Relaxed crystal structures

Sn2WO5 (C2/m), relaxed in HSE06:
{"group": "C2/m", "cell": {"a": 14.662, "b": 5.686, "c": 7.317, "beta": 113.92}, "sites": [["Sn", "4i", 0.1246, 0, 0.1386], ["Sn", "4i", 0.4962, 0, 0.241], ["W", "4i", 0.16, 0, 0.6737], ["O", "4i", 0.0883, 0, 0.4067], ["O", "4i", 0.2867, 0, 0.7225], ["O", "8j", 0.1316, 0.2509, 0.7853], ["O", "4g", 0, 0.2487, 0]]}

PbTh2O5 (P4/nmm), relaxed in HSE06:
{"group": "P4/nmm", "origin": 1, "cell": {"a": 3.961, "c": 16.77}, "sites": [["Pb", "2c", 0, 0.5, 0.4022], ["Th", "2c", 0, 0.5, 0.083], ["Th", "2c", 0, 0.5, 0.751], ["O", "2a", 0, 0, 0], ["O", "4f", 0, 0, 0.166], ["O", "4f", 0, 0, 0.3316]]}

Hf2SnO5 (P21/c), relaxed in HSE06:
{"group": "P2_1/c", "cell": {"a": 15.368, "b": 5.192, "c": 5.317, "beta": 96.27}, "sites": [["Sn", "4e", 0.4071, 0.9714, 0.7184], ["Hf", "4e", 0.0743, 0.9597, 0.7793], ["Hf", "4e", 0.2562, 0.0378, 0.1633], ["O", "4e", 0.0163, 0.2432, 0.52], ["O", "4e", 0.1434, 0.6743, 0.6253], ["O", "4e", 0.1871, 0.3261, 0.3196], ["O", "4e", 0.3168, 0.7507, 0.4261], ["O", "4e", 0.3458, 0.2444, 0.4588]]}

Hf2SnO5 (P21/c), relaxed in HSE06:
{"group": "P2_1/c", "cell": {"a": 16.165, "b": 5.205, "c": 5.343, "beta": 97.69}, "sites": [["Sn", "4e", 0.3989, 0.0331, 0.1769], ["Hf", "4e", 0.0865, 0.0407, 0.2002], ["Hf", "4e", 0.2272, 0.9601, 0.773], ["O", "4e", 0.0219, 0.3298, 0.3471], ["O", "4e", 0.14, 0.7563, 0.4618], ["O", "4e", 0.1735, 0.2407, 0.5086], ["O", "4e", 0.2879, 0.6657, 0.6306], ["O", "4e", 0.3418, 0.3453, 0.3218]]}

Hf2SnO5 (C2/c), relaxed in HSE06:
{"group": "C2/c", "cell": {"a": 32.43, "b": 5.198, "c": 5.315, "beta": 105.49}, "sites": [["Sn", "8f", 0.4492, 0.2235, 0.915], ["Hf", "8f", 0.2863, 0.2097, 0.8148], ["Hf", "8f", 0.3752, 0.288, 0.2864], ["O", "8f", 0.2579, 0.4933, 0.5277], ["O", "8f", 0.3202, 0.9252, 0.6938], ["O", "8f", 0.3413, 0.5757, 0.4096], ["O", "8f", 0.4055, -0.0002, 0.5788], ["O", "8f", 0.4185, 0.4933, 0.6248]]}

Zr2SnO5 (P21/c), relaxed in HSE06:
{"group": "P2_1/c", "cell": {"a": 15.385, "b": 5.214, "c": 5.335, "beta": 96.28}, "sites": [["Sn", "4e", 0.4078, 0.9719, 0.7188], ["Zr", "4e", 0.0746, 0.9593, 0.7779], ["Zr", "4e", 0.257, 0.038, 0.1649], ["O", "4e", 0.0157, 0.2436, 0.5211], ["O", "4e", 0.1445, 0.676, 0.6242], ["O", "4e", 0.1871, 0.3246, 0.3211], ["O", "4e", 0.3186, 0.7504, 0.4262], ["O", "4e", 0.3464, 0.2445, 0.4601]]}

Th2SnO5 (P4/nmm), relaxed in HSE06:
{"group": "P4/nmm", "origin": 1, "cell": {"a": 3.934, "c": 16.104}, "sites": [["Sn", "2c", 0, 0.5, 0.415], ["Th", "2c", 0, 0.5, 0.0868], ["Th", "2c", 0, 0.5, 0.7396], ["O", "2a", 0, 0, 0], ["O", "4f", 0, 0, 0.1736], ["O", "4f", 0, 0, 0.3471]]}

Zr2SnO5 (Pca21), relaxed in HSE06:
{"group": "Pca2_1", "cell": {"a": 5.278, "b": 15.223, "c": 5.145}, "sites": [["Sn", "4a", 0.5205, 0.4079, 0.25], ["Zr", "4a", 0.5308, 0.0773, 0.2543], ["Zr", "4a", 0.0279, 0.2531, 0.2559], ["O", "4a", 0.2274, 0.0116, 0.0042], ["O", "4a", 0.8636, 0.1436, 0.1081], ["O", "4a", 0.3646, 0.1872, 0.1095], ["O", "4a", 0.7387, 0.3205, 0.0026], ["O", "4a", 0.2275, 0.3416, 0.0057]]}

Zr2SnO5 (C2/c), relaxed in HSE06:
{"group": "C2/c", "cell": {"a": 32.347, "b": 5.222, "c": 5.333, "beta": 105.59}, "sites": [["Sn", "8f", 0.4503, 0.2242, 0.9172], ["Zr", "8f", 0.2866, 0.2092, 0.8138], ["Zr", "8f", 0.3761, 0.2882, 0.2896], ["O", "8f", 0.2576, 0.4937, 0.5286], ["O", "8f", 0.3211, 0.9272, 0.6936], ["O", "8f", 0.3416, 0.574, 0.4119], ["O", "8f", 0.4071, 0.9996, 0.5813], ["O", "8f", 0.4195, 0.4936, 0.6279]]}

Zr2SnO5 (Iba2), relaxed in HSE06:
{"group": "Iba2", "cell": {"a": 31.187, "b": 5.216, "c": 5.328}, "sites": [["Sn", "8c", 0.4505, 0.2244, 0.5907], ["Zr", "8c", 0.2866, 0.2101, 0.7635], ["Zr", "8c", 0.3763, 0.288, 0.0844], ["O", "8c", 0.2578, 0.4999, 0.5092], ["O", "8c", 0.3216, 0.9294, 0.5777], ["O", "8c", 0.3416, 0.5738, 0.263], ["O", "8c", 0.4074, 0.9994, 0.3256], ["O", "8c", 0.4195, 0.4935, 0.3516]]}

Hf2GeO5 (P21/c), relaxed in HSE06:
{"group": "P2_1/c", "cell": {"a": 14.959, "b": 5.187, "c": 5.313, "beta": 98.08}, "sites": [["Ge", "4e", 0.4133, 0.9244, 0.6875], ["Hf", "4e", 0.0771, 0.9573, 0.7837], ["Hf", "4e", 0.2639, 0.0478, 0.19], ["O", "4e", 0.0156, 0.2447, 0.5229], ["O", "4e", 0.1521, 0.6892, 0.6244], ["O", "4e", 0.1891, 0.3132, 0.3477], ["O", "4e", 0.3349, 0.7147, 0.4183], ["O", "4e", 0.3447, 0.1867, 0.533]]}
